Relaxed structures from a DFT study of Ag on Ir's site at the 1/2⟨110⟩ 60° dislocation in Ir (Fm-3m)

They can include metastable forms and reference structures, such as a clean host or a free molecule. Learned potentials proposed many of the starting structures, and made any amorphous part.

The defect in the dipole's cell (AgIr629), relaxed in PBEsol with the first 420 atoms held:
630
Lattice="41.2196 0 -0.6772 1.2199 26.5685 0.7014 0 0 8.1259" pbc="T T T"
Ir 24.336 1.26 -0.314
Ir 35.643 3.057 -0.193
Ir 30.854 3.17 -0.224
Ir 26.027 3.374 -0.24
Ir 32.51 5.323 -0.163
Ir 27.737 5.492 -0.171
Ir 22.82 5.698 -0.175
Ir 40.429 3.069 -0.131
Ir 37.247 5.254 -0.142
Ir 34.148 7.5 -0.118
Ir 38.822 7.468 -0.115
Ir 29.502 7.641 -0.119
Ir 24.94 7.872 -0.109
Ir 20.484 8.04 -0.073
Ir 26.536 10.019 -0.053
Ir 16.011 7.983 0.024
Ir 21.998 10.23 -0.01
Ir 23.564 12.403 0.025
Ir 17.475 10.246 0.074
Ir 19.005 12.484 0.07
Ir 15.953 14.682 0.139
Ir 20.551 14.695 0.09
Ir 22.118 16.889 0.12
Ir 12.946 10.178 0.213
Ir 14.444 12.432 0.158
Ir 11.351 14.57 0.23
Ir 23.715 19.074 0.159
Ir 11.497 7.925 0.259
Ir 9.859 12.287 0.304
Ir 23.893 25.694 0.313
Ir 8.376 9.992 0.387
Ir 5.27 12.09 0.448
Ir 6.76 14.384 0.36
Ir 2.274 7.549 0.544
Ir 6.922 7.704 0.468
Ir 3.773 9.811 0.503
Ir 2.463 0.949 0.604
Ir 3.997 3.19 0.607
Ir 0.762 5.301 0.563
Ir 5.506 5.436 0.586
Ir 7.292 1.122 0.678
Ir 8.803 3.365 0.669
Ir 10.305 5.602 0.677
Ir 12.145 1.304 0.775
Ir 17.028 1.386 0.948
Ir 13.699 3.519 0.879
Ir 21.9 1.357 1.022
Ir 18.641 3.585 1.041
Ir 26.766 1.15 1.052
Ir 33.252 3.097 1.143
Ir 28.447 3.265 1.122
Ir 23.597 3.489 1.104
Ir 15.245 5.711 1.092
Ir 38.034 3.048 1.187
Ir 34.88 5.274 1.2
Ir 39.614 5.263 1.228
Ir 30.131 5.398 1.186
Ir 25.317 5.599 1.183
Ir 20.22 5.746 1.175
Ir 36.484 7.469 1.239
Ir 41.159 7.496 1.235
Ir 31.819 7.558 1.235
Ir 27.206 7.746 1.238
Ir 18.258 8.008 1.315
Ir 22.705 7.995 1.259
Ir 24.265 10.141 1.319
Ir 19.733 10.259 1.379
Ir 25.842 12.299 1.363
Ir 21.284 12.469 1.398
Ir 22.851 14.649 1.43
Ir 5.482 23.209 1.39
Ir 6.988 25.452 1.382
Ir 13.752 7.978 1.495
Ir 15.216 10.219 1.49
Ir 16.726 12.467 1.462
Ir 13.652 14.636 1.533
Ir 18.251 14.704 1.465
Ir 15.171 16.891 1.512
Ir 19.802 16.921 1.481
Ir 12.038 19.034 1.535
Ir 16.707 19.131 1.51
Ir 21.382 19.122 1.511
Ir 8.789 21.141 1.481
Ir 13.537 21.285 1.504
Ir 18.272 21.353 1.531
Ir 10.291 23.387 1.456
Ir 15.081 23.522 1.514
Ir 11.82 25.629 1.454
Ir 12.154 12.372 1.579
Ir 9.054 14.484 1.645
Ir 10.546 16.768 1.584
Ir 7.398 18.868 1.626
Ir 23.007 21.306 1.554
Ir 24.653 23.467 1.613
Ir 19.867 23.557 1.579
Ir 16.652 25.742 1.564
Ir 21.483 25.749 1.647
Ir 9.222 7.81 1.74
Ir 10.664 10.097 1.656
Ir 7.565 12.187 1.735
Ir 5.95 16.577 1.71
Ir 26.309 25.604 1.682
Ir 6.079 9.893 1.807
Ir 4.466 14.286 1.794
Ir 0.049 0.886 1.904
Ir 1.602 3.119 1.934
Ir 3.131 5.362 1.928
Ir 4.603 7.618 1.871
Ir 1.461 9.747 1.895
Ir 2.972 12.011 1.86
Ir 4.875 1.031 1.997
Ir 6.399 3.274 1.99
Ir 7.892 5.521 1.958
Ir 9.719 1.218 2.072
Ir 11.224 3.461 2.081
Ir 14.583 1.353 2.225
Ir 19.468 1.397 2.347
Ir 16.165 3.555 2.34
Ir 12.782 5.647 2.277
Ir 24.336 1.26 2.395
Ir 21.138 3.581 2.435
Ir 35.643 3.057 2.515
Ir 30.854 3.17 2.485
Ir 26.027 3.374 2.469
Ir 32.51 5.323 2.546
Ir 27.737 5.492 2.538
Ir 17.706 5.741 2.507
Ir 22.82 5.698 2.534
Ir 40.429 3.069 2.577
Ir 37.247 5.254 2.567
Ir 34.148 7.5 2.59
Ir 38.822 7.468 2.594
Ir 29.502 7.641 2.589
Ir 24.94 7.872 2.6
Ir 20.484 8.04 2.636
Ir 16.011 7.983 2.732
Ir 26.536 10.019 2.656
Ir 21.998 10.23 2.698
Ir 23.564 12.403 2.733
Ir 4.559 25.355 2.693
Ir 17.475 10.246 2.783
Ir 19.005 12.484 2.778
Ir 15.953 14.682 2.848
Ir 20.551 14.695 2.799
Ir 17.486 16.921 2.847
Ir 22.118 16.889 2.828
Ir 6.395 21.055 2.807
Ir 11.166 21.22 2.848
Ir 7.888 23.301 2.78
Ir 12.688 23.464 2.837
Ir 9.407 25.544 2.772
Ir 12.946 10.178 2.922
Ir 14.444 12.432 2.867
Ir 11.351 14.57 2.938
Ir 12.857 16.839 2.896
Ir 9.711 18.96 2.923
Ir 14.371 19.093 2.871
Ir 19.045 19.142 2.863
Ir 23.715 19.074 2.867
Ir 15.905 21.333 2.87
Ir 20.639 21.343 2.898
Ir 17.475 23.554 2.904
Ir 14.233 25.7 2.857
Ir 11.497 7.925 2.968
Ir 9.859 12.287 3.013
Ir 8.244 16.68 2.993
Ir 22.258 23.529 2.953
Ir 23.893 25.694 3.022
Ir 19.07 25.762 2.969
Ir 8.376 9.992 3.096
Ir 6.76 14.384 3.069
Ir 5.106 18.754 3.079
Ir 6.922 7.704 3.177
Ir 3.773 9.811 3.212
Ir 5.27 12.09 3.156
Ir 2.463 0.949 3.312
Ir 3.997 3.19 3.316
Ir 0.762 5.301 3.272
Ir 5.506 5.436 3.295
Ir 2.274 7.549 3.253
Ir 7.292 1.122 3.386
Ir 8.803 3.365 3.377
Ir 10.305 5.602 3.386
Ir 12.145 1.304 3.484
Ir 13.699 3.519 3.587
Ir 17.028 1.386 3.657
Ir 21.9 1.357 3.731
Ir 18.641 3.585 3.749
Ir 26.766 1.15 3.761
Ir 28.447 3.265 3.831
Ir 23.597 3.489 3.813
Ir 15.245 5.711 3.801
Ir 38.034 3.048 3.895
Ir 33.252 3.097 3.852
Ir 34.88 5.274 3.908
Ir 39.614 5.263 3.937
Ir 30.131 5.398 3.894
Ir 25.317 5.599 3.892
Ir 20.22 5.746 3.883
Ir 36.484 7.469 3.947
Ir 41.159 7.496 3.944
Ir 31.819 7.558 3.943
Ir 27.206 7.746 3.947
Ir 18.258 8.008 4.023
Ir 22.705 7.995 3.968
Ir 24.265 10.141 4.028
Ir 19.733 10.259 4.088
Ir 25.842 12.299 4.071
Ir 21.284 12.469 4.106
Ir 22.851 14.649 4.139
Ir 5.482 23.209 4.098
Ir 6.988 25.452 4.091
Ir 13.752 7.978 4.203
Ir 15.216 10.219 4.199
Ir 16.726 12.467 4.17
Ir 13.652 14.636 4.241
Ir 18.251 14.704 4.174
Ir 15.171 16.891 4.221
Ir 19.802 16.921 4.19
Ir 12.038 19.034 4.244
Ir 16.707 19.132 4.218
Ir 21.382 19.122 4.219
Ir 8.789 21.141 4.19
Ir 13.537 21.285 4.213
Ir 18.272 21.353 4.239
Ir 10.291 23.387 4.164
Ir 15.081 23.522 4.222
Ir 11.82 25.629 4.163
Ir 12.154 12.372 4.288
Ir 10.546 16.768 4.292
Ir 7.398 18.868 4.335
Ir 23.007 21.306 4.263
Ir 24.653 23.467 4.322
Ir 19.867 23.557 4.287
Ir 16.652 25.742 4.273
Ir 9.222 7.81 4.449
Ir 10.664 10.097 4.365
Ir 7.565 12.187 4.444
Ir 9.054 14.484 4.353
Ir 5.95 16.577 4.419
Ir 26.309 25.604 4.39
Ir 21.483 25.749 4.355
Ir 6.079 9.893 4.516
Ir 4.466 14.286 4.503
Ir 0.049 0.886 4.613
Ir 1.602 3.119 4.642
Ir 3.131 5.362 4.637
Ir 4.603 7.618 4.579
Ir 1.461 9.747 4.604
Ir 2.972 12.011 4.569
Ir 4.875 1.031 4.705
Ir 6.399 3.274 4.699
Ir 7.892 5.521 4.667
Ir 9.719 1.218 4.78
Ir 11.224 3.461 4.79
Ir 14.583 1.353 4.933
Ir 16.165 3.555 5.048
Ir 12.782 5.647 4.985
Ir 24.336 1.26 5.103
Ir 19.468 1.397 5.056
Ir 21.138 3.581 5.144
Ir 35.643 3.057 5.224
Ir 30.854 3.17 5.194
Ir 26.027 3.374 5.178
Ir 27.737 5.492 5.246
Ir 17.706 5.741 5.216
Ir 22.82 5.698 5.243
Ir 40.429 3.069 5.286
Ir 32.51 5.323 5.254
Ir 37.247 5.254 5.275
Ir 34.148 7.5 5.299
Ir 38.822 7.468 5.302
Ir 29.502 7.641 5.298
Ir 24.94 7.872 5.308
Ir 20.484 8.04 5.344
Ir 16.011 7.983 5.441
Ir 26.536 10.019 5.365
Ir 21.998 10.23 5.407
Ir 23.564 12.403 5.442
Ir 4.559 25.355 5.402
Ir 17.475 10.246 5.492
Ir 19.005 12.484 5.487
Ir 20.551 14.695 5.508
Ir 22.118 16.889 5.537
Ir 6.395 21.055 5.516
Ir 7.888 23.301 5.489
Ir 12.688 23.464 5.546
Ir 9.407 25.544 5.481
Ir 12.946 10.178 5.63
Ir 14.444 12.432 5.576
Ir 11.351 14.57 5.647
Ir 15.953 14.682 5.556
Ir 12.857 16.839 5.605
Ir 17.486 16.921 5.556
Ir 9.711 18.96 5.631
Ir 14.371 19.093 5.58
Ir 19.045 19.142 5.572
Ir 23.715 19.074 5.576
Ir 11.166 21.22 5.557
Ir 15.905 21.333 5.579
Ir 20.639 21.343 5.607
Ir 17.475 23.554 5.613
Ir 14.233 25.7 5.565
Ir 11.497 7.925 5.676
Ir 9.859 12.287 5.722
Ir 8.244 16.68 5.702
Ir 22.258 23.529 5.662
Ir 23.893 25.694 5.73
Ir 19.07 25.762 5.678
Ir 8.376 9.992 5.804
Ir 6.76 14.384 5.778
Ir 5.106 18.754 5.788
Ir 6.922 7.704 5.885
Ir 3.773 9.811 5.921
Ir 5.27 12.09 5.865
Ir 2.463 0.949 6.021
Ir 3.997 3.19 6.024
Ir 0.762 5.301 5.981
Ir 5.506 5.436 6.003
Ir 2.274 7.549 5.961
Ir 7.292 1.122 6.095
Ir 8.803 3.365 6.086
Ir 10.305 5.602 6.094
Ir 12.145 1.304 6.192
Ir 13.699 3.519 6.296
Ir 17.028 1.386 6.366
Ir 21.9 1.357 6.439
Ir 26.766 1.15 6.47
Ir 28.447 3.265 6.539
Ir 23.597 3.489 6.521
Ir 18.641 3.585 6.458
Ir 15.245 5.711 6.509
Ir 38.034 3.048 6.604
Ir 33.252 3.097 6.561
Ir 34.88 5.274 6.617
Ir 39.614 5.263 6.645
Ir 30.131 5.398 6.603
Ir 25.317 5.599 6.6
Ir 20.22 5.746 6.592
Ir 36.484 7.469 6.656
Ir 41.159 7.496 6.652
Ir 31.819 7.558 6.652
Ir 27.206 7.746 6.655
Ir 18.258 8.008 6.732
Ir 22.705 7.995 6.677
Ir 24.265 10.141 6.737
Ir 19.733 10.259 6.796
Ir 25.842 12.299 6.78
Ir 21.284 12.469 6.815
Ir 22.851 14.649 6.848
Ir 5.482 23.209 6.807
Ir 6.988 25.452 6.799
Ir 13.752 7.978 6.912
Ir 15.216 10.219 6.908
Ir 16.726 12.467 6.879
Ir 18.251 14.704 6.882
Ir 15.171 16.891 6.929
Ir 19.802 16.921 6.899
Ir 16.707 19.132 6.927
Ir 21.382 19.122 6.928
Ir 8.789 21.141 6.899
Ir 13.537 21.285 6.922
Ir 18.272 21.353 6.948
Ir 10.291 23.387 6.873
Ir 15.081 23.522 6.931
Ir 11.82 25.629 6.871
Ir 12.154 12.372 6.997
Ir 13.652 14.636 6.95
Ir 10.546 16.768 7.001
Ir 7.398 18.868 7.043
Ir 12.038 19.034 6.952
Ir 23.007 21.306 6.971
Ir 24.653 23.467 7.03
Ir 19.867 23.557 6.996
Ir 16.652 25.742 6.982
Ir 10.664 10.097 7.074
Ir 9.054 14.484 7.062
Ir 5.95 16.577 7.128
Ir 26.309 25.604 7.099
Ir 21.483 25.749 7.064
Ir 9.222 7.81 7.158
Ir 6.079 9.893 7.224
Ir 7.565 12.187 7.153
Ir 4.466 14.286 7.211
Ir 0.049 0.886 7.322
Ir 3.131 5.362 7.346
Ir 4.603 7.618 7.288
Ir 1.461 9.747 7.313
Ir 2.972 12.011 7.277
Ir 4.875 1.031 7.414
Ir 1.602 3.119 7.351
Ir 6.399 3.274 7.407
Ir 7.892 5.521 7.376
Ir 9.719 1.218 7.489
Ir 11.224 3.461 7.498
Ir 14.583 1.353 7.642
Ir 12.782 5.647 7.694
Ir 19.468 1.397 7.765
Ir 16.165 3.555 7.757
Ir 21.138 3.581 7.852
Ir 17.706 5.741 7.925
Ir 4.559 25.355 8.11
Ir 6.395 21.055 8.225
Ir 7.888 23.301 8.198
Ir 9.407 25.544 8.19
Ir 12.857 16.839 8.313
Ir 17.486 16.921 8.265
Ir 9.711 18.96 8.34
Ir 14.371 19.093 8.289
Ir 19.045 19.142 8.28
Ir 11.166 21.22 8.266
Ir 15.905 21.333 8.287
Ir 20.639 21.343 8.316
Ir 12.688 23.464 8.254
Ir 17.475 23.554 8.321
Ir 14.233 25.7 8.274
Ir 8.244 16.68 8.411
Ir 22.258 23.529 8.371
Ir 19.07 25.762 8.387
Ir 5.106 18.754 8.497
Ir 34.02 0.877 -0.261
Ir 29.189 1.041 -0.292
Ir 38.85 0.856 -0.191
Ir 35.735 9.693 -0.085
Ir 40.366 9.701 -0.111
Ir 31.112 9.807 -0.073
Ir 37.292 11.899 -0.064
Ir 38.824 14.13 -0.054
Ir 40.339 16.376 -0.074
Ir 41.805 18.627 -0.054
Ir 32.692 11.976 -0.035
Ir 28.118 12.181 -0.007
Ir 34.265 14.153 -0.001
Ir 29.707 14.348 0.035
Ir 35.825 16.33 0.009
Ir 25.145 14.57 0.063
Ir 31.288 16.505 0.081
Ir 26.727 16.74 0.107
Ir 32.862 18.638 0.118
Ir 37.318 18.573 0.072
Ir 28.339 18.902 0.159
Ir 35.207 20.937 0.204
Ir 30.182 21.046 0.211
Ir 25.383 21.24 0.206
Ir 40.237 20.882 0.268
Ir 36.847 23.032 0.345
Ir 31.899 23.157 0.29
Ir 27.057 23.378 0.269
Ir 28.732 25.496 0.339
Ir 3.664 16.476 0.446
Ir 38.466 25.218 0.428
Ir 33.593 25.29 0.367
Ir 2.172 14.211 0.516
Ir 41.777 23.073 0.464
Ir 0.671 11.951 0.552
Ir 36.434 0.849 1.121
Ir 31.608 0.944 1.075
Ir 33.42 9.735 1.276
Ir 38.051 9.68 1.259
Ir 28.817 9.904 1.289
Ir 34.991 11.924 1.308
Ir 39.591 11.912 1.264
Ir 30.403 12.078 1.334
Ir 36.545 14.12 1.332
Ir 41.104 14.158 1.254
Ir 38.069 16.362 1.339
Ir 3.971 20.985 1.343
Ir 2.131 25.277 1.272
Ir 31.983 14.225 1.374
Ir 27.43 14.467 1.405
Ir 33.546 16.357 1.406
Ir 39.539 18.627 1.402
Ir 29.016 16.632 1.45
Ir 24.427 16.828 1.468
Ag 35.088 18.638 1.484
Ir 30.631 18.783 1.505
Ir 26.037 19 1.513
Ir 32.671 20.923 1.568
Ir 37.736 20.851 1.582
Ir 27.772 21.151 1.565
Ir 29.472 23.272 1.631
Ir 39.312 23.037 1.737
Ir 34.344 23.057 1.659
Ir 36.027 25.227 1.747
Ir 31.16 25.386 1.704
Ir 40.908 25.24 1.845
Ir 1.384 16.41 1.886
Ir 2.837 18.653 1.853
Ir 34.02 0.877 2.449
Ir 29.189 1.041 2.417
Ir 1.474 20.936 2.421
Ir 38.852 0.857 2.518
Ir 35.734 9.693 2.623
Ir 40.367 9.701 2.598
Ir 31.112 9.808 2.635
Ir 37.293 11.897 2.643
Ir 40.339 16.376 2.631
Ir 32.691 11.975 2.677
Ir 28.118 12.181 2.701
Ir 38.824 14.129 2.653
Ir 34.264 14.152 2.711
Ir 29.708 14.349 2.744
Ir 35.819 16.331 2.741
Ir 41.806 18.625 2.651
Ir 3.045 23.114 2.666
Ir 25.145 14.57 2.772
Ir 31.291 16.508 2.787
Ir 26.727 16.74 2.816
Ir 37.319 18.579 2.817
Ir 32.851 18.649 2.879
Ir 28.34 18.902 2.865
Ir 30.182 21.046 2.921
Ir 25.384 21.24 2.915
Ir 35.233 20.938 2.979
Ir 40.238 20.883 2.982
Ir 31.899 23.158 2.994
Ir 27.058 23.378 2.978
Ir 28.732 25.496 3.048
Ir 36.856 23.036 3.053
Ir 38.47 25.221 3.136
Ir 33.593 25.29 3.074
Ir 2.172 14.21 3.225
Ir 3.664 16.476 3.154
Ir 41.779 23.073 3.173
Ir 0.671 11.952 3.261
Ir 36.433 0.849 3.829
Ir 31.605 0.949 3.784
Ir 33.421 9.735 3.984
Ir 38.051 9.682 3.969
Ir 28.818 9.905 3.998
Ir 34.991 11.916 4.016
Ir 39.591 11.911 3.972
Ir 30.4 12.072 4.043
Ir 36.546 14.123 4.038
Ir 41.104 14.16 3.962
Ir 38.084 16.349 4.046
Ir 2.132 25.277 3.981
Ir 31.985 14.237 4.081
Ir 27.431 14.466 4.113
Ir 33.561 16.41 4.111
Ir 39.551 18.609 4.095
Ir 3.97 20.985 4.052
Ir 29.013 16.629 4.159
Ir 24.428 16.828 4.177
Ir 35.083 18.594 4.24
Ir 30.615 18.777 4.208
Ir 26.037 19 4.222
Ir 32.655 20.947 4.278
Ir 37.758 20.862 4.292
Ir 27.77 21.151 4.273
Ir 29.474 23.271 4.34
Ir 39.316 23.041 4.448
Ir 34.34 23.07 4.368
Ir 31.16 25.387 4.412
Ir 36.028 25.226 4.455
Ir 1.385 16.411 4.594
Ir 2.84 18.652 4.559
Ir 40.908 25.241 4.553
Ir 29.19 1.039 5.125
Ir 1.477 20.934 5.129
Ir 34.018 0.877 5.157
Ir 38.85 0.855 5.226
Ir 35.736 9.69 5.332
Ir 40.366 9.703 5.306
Ir 31.113 9.808 5.344
Ir 40.344 16.374 5.341
Ir 37.288 11.912 5.352
Ir 32.693 11.982 5.384
Ir 28.117 12.182 5.41
Ir 38.827 14.127 5.362
Ir 34.264 14.153 5.418
Ir 35.824 16.345 5.439
Ir 41.793 18.63 5.369
Ir 3.045 23.114 5.374
Ir 29.709 14.349 5.453
Ir 25.146 14.57 5.481
Ir 31.288 16.504 5.497
Ir 26.727 16.742 5.525
Ir 37.322 18.577 5.503
Ir 32.851 18.656 5.56
Ir 28.354 18.903 5.576
Ir 30.183 21.044 5.629
Ir 25.384 21.24 5.624
Ir 35.203 20.892 5.656
Ir 40.233 20.882 5.686
Ir 31.896 23.16 5.705
Ir 27.057 23.379 5.686
Ir 36.835 23.028 5.759
Ir 38.464 25.217 5.845
Ir 33.595 25.286 5.782
Ir 28.732 25.496 5.756
Ir 2.172 14.211 5.933
Ir 3.663 16.477 5.863
Ir 41.778 23.072 5.881
Ir 0.67 11.952 5.97
Ir 36.434 0.849 6.538
Ir 31.606 0.948 6.494
Ir 33.42 9.736 6.693
Ir 38.051 9.681 6.676
Ir 28.818 9.905 6.706
Ir 34.991 11.918 6.725
Ir 39.59 11.911 6.682
Ir 36.547 14.119 6.747
Ir 41.104 14.159 6.672
Ir 2.131 25.277 6.689
Ir 30.4 12.071 6.75
Ir 31.985 14.235 6.791
Ir 27.43 14.466 6.822
Ir 33.557 16.405 6.835
Ir 38.086 16.35 6.751
Ir 35.092 18.561 6.839
Ir 39.546 18.62 6.822
Ir 3.969 20.985 6.759
Ir 29.012 16.629 6.868
Ir 24.428 16.827 6.885
Ir 30.618 18.779 6.935
Ir 26.037 19 6.932
Ir 32.661 20.947 6.99
Ir 37.75 20.865 7.006
Ir 27.772 21.151 6.982
Ir 29.475 23.271 7.048
Ir 34.341 23.076 7.077
Ir 31.161 25.386 7.122
Ir 39.316 23.04 7.155
Ir 36.028 25.226 7.163
Ir 1.385 16.411 7.303
Ir 2.84 18.653 7.268
Ir 40.908 25.241 7.262
Ir 1.479 20.936 7.84
Ir 3.047 23.115 8.083
